Relaxed structures: Fm-3m Pt(110) on P-3m1 CaZn2P2(0001)

5 cells of Pt(110) on 4 of CaZn2P2(0001), with [001] along [11-20]; the film is strained by +1.7% and −0.3% in the plane and −0.7% along its normal. The learned potential PET-MAD placed the film on the substrate, for up to three pairs of terminations. DFT then relaxed up to 6 Å on each side of the interface, with the rest of the substrate held and the rest of the film rigid, and the same atoms of each slab alone.

The interface (Ca16P32Pt45Zn32), relaxed in r2SCAN+rVV10:
125
Lattice="4.0037 0 0 0 13.8693 0 0 0 51.2" pbc="T T F"
Zn 2 1.157 6.855
Zn 4.002 4.624 6.855
Zn 2 8.091 6.855
Zn 4.002 11.559 6.855
P 4.001 2.312 7.211
P 1.999 5.779 7.211
P 4.001 9.246 7.211
P 1.999 12.713 7.211
Ca 4.003 0 9.123
Ca 2.001 3.467 9.123
Ca 4.003 6.935 9.123
Ca 2.001 10.402 9.123
P 2.002 1.155 10.894
P 0 4.622 10.894
P 2.002 8.09 10.894
P 0 11.557 10.894
Zn 0 2.312 11.59
Zn 2.002 5.779 11.59
Zn 0 9.246 11.59
Zn 2.002 12.713 11.59
Zn 2.002 1.156 13.398
Zn 0 4.623 13.398
Zn 2.002 8.09 13.398
Zn 0 11.558 13.398
P 0 2.312 14.103
P 2.002 5.779 14.103
P 0 9.246 14.103
P 2.002 12.713 14.103
Ca 0 0 15.889
Ca 2.002 3.467 15.889
Ca 0 6.935 15.889
Ca 2.002 10.402 15.889
P 2.002 1.156 17.676
P 0 4.623 17.676
P 2.002 8.09 17.676
P 0 11.558 17.676
Zn 0 2.312 18.381
Zn 2.002 5.779 18.381
Zn 0 9.246 18.381
Zn 2.002 12.713 18.381
Zn 2.002 1.156 20.188
Zn 0 4.623 20.188
Zn 2.002 8.09 20.188
Zn 0 11.558 20.188
P 0 2.312 20.893
P 2.002 5.779 20.893
P 0 9.246 20.893
P 2.002 12.713 20.893
Ca 0 0 22.68
Ca 2.002 3.467 22.68
Ca 0 6.935 22.68
Ca 2.002 10.402 22.68
P 2.002 1.156 24.466
P 0 4.623 24.466
P 2.002 8.09 24.466
P 0 11.558 24.466
Zn 0 2.312 25.171
Zn 2.002 5.779 25.171
Zn 0 9.246 25.171
Zn 2.002 12.713 25.171
Zn 2.002 1.156 26.979
Zn 0 4.623 26.979
Zn 2.002 8.09 26.979
Zn 0 11.558 26.979
P 1.979 12.706 27.643
P 0.008 2.321 27.699
P 2.003 5.771 27.713
P 0.011 9.239 27.66
Ca 2.059 10.402 29.422
Ca 3.891 13.837 29.408
Ca 2.055 3.443 29.536
Ca 0.001 6.984 29.476
P 0.182 11.546 31.147
P 1.726 1.01 31.158
P 1.849 8.136 31.262
P 0.489 4.594 31.62
Zn 2.693 6.09 32.021
Zn 2.78 13.019 32.208
Zn 3.182 2.296 32.289
Zn 3.054 9.861 32.268
Pt 0.886 0.54 33.367
Pt 0.99 8.607 33.425
Pt 1.006 11.493 33.381
Pt 1.034 3.282 33.518
Pt 0.776 5.938 33.58
Pt 2.976 10.122 34.828
Pt 2.958 12.899 34.797
Pt 2.923 1.799 34.889
Pt 2.904 7.361 34.896
Pt 2.908 4.576 34.959
Pt 0.928 0.384 36.193
Pt 0.932 8.758 36.217
Pt 0.961 11.508 36.181
Pt 0.927 3.166 36.277
Pt 0.911 5.984 36.282
Pt 2.93 1.767 37.624
Pt 2.928 7.36 37.632
Pt 2.941 10.123 37.603
Pt 2.939 12.877 37.588
Pt 2.924 4.562 37.656
Pt 0.93 0.398 39.001
Pt 0.93 3.172 39.001
Pt 0.93 5.946 39.001
Pt 0.93 8.72 39.001
Pt 0.93 11.493 39.001
Pt 2.932 1.784 40.353
Pt 2.932 4.558 40.353
Pt 2.932 7.332 40.353
Pt 2.932 10.106 40.353
Pt 2.932 12.879 40.353
Pt 0.932 0.397 41.716
Pt 0.932 3.17 41.716
Pt 0.932 5.944 41.716
Pt 0.932 8.718 41.716
Pt 0.932 11.492 41.716
Pt 2.938 1.781 43.225
Pt 2.938 4.554 43.225
Pt 2.938 7.328 43.225
Pt 2.938 10.102 43.225
Pt 2.938 12.876 43.225
Pt 0.938 0.392 44.367
Pt 0.938 3.166 44.367
Pt 0.938 5.94 44.367
Pt 0.938 8.714 44.367
Pt 0.938 11.488 44.367

The strained slab of Fm-3m Pt(110) alone (Pt45), relaxed in r2SCAN+rVV10:
45
Lattice="4.0037 0 0 0 13.8693 0 0 0 24" pbc="T T F"
Pt 0.926 0.397 6.661
Pt 0.926 3.171 6.661
Pt 0.926 5.945 6.661
Pt 0.926 8.719 6.661
Pt 0.926 11.493 6.661
Pt 2.927 1.785 7.787
Pt 2.927 4.558 7.787
Pt 2.927 7.332 7.787
Pt 2.927 10.106 7.787
Pt 2.927 12.88 7.787
Pt 0.921 0.399 9.299
Pt 0.921 3.173 9.299
Pt 0.921 5.947 9.299
Pt 0.921 8.72 9.299
Pt 0.921 11.494 9.299
Pt 2.922 1.787 10.623
Pt 2.922 4.56 10.623
Pt 2.922 7.334 10.623
Pt 2.922 10.108 10.623
Pt 2.922 12.882 10.623
Pt 0.919 0.4 12.007
Pt 0.919 3.174 12.007
Pt 0.919 5.948 12.007
Pt 0.919 8.722 12.007
Pt 0.919 11.496 12.007
Pt 2.922 1.787 13.36
Pt 2.922 4.56 13.36
Pt 2.922 7.334 13.36
Pt 2.922 10.108 13.36
Pt 2.922 12.882 13.36
Pt 0.921 0.399 14.723
Pt 0.921 3.173 14.723
Pt 0.921 5.947 14.723
Pt 0.921 8.721 14.723
Pt 0.921 11.495 14.723
Pt 2.928 1.783 16.232
Pt 2.928 4.557 16.232
Pt 2.928 7.331 16.232
Pt 2.928 10.105 16.232
Pt 2.928 12.879 16.232
Pt 0.928 0.395 17.373
Pt 0.928 3.168 17.373
Pt 0.928 5.942 17.373
Pt 0.928 8.716 17.373
Pt 0.928 11.49 17.373
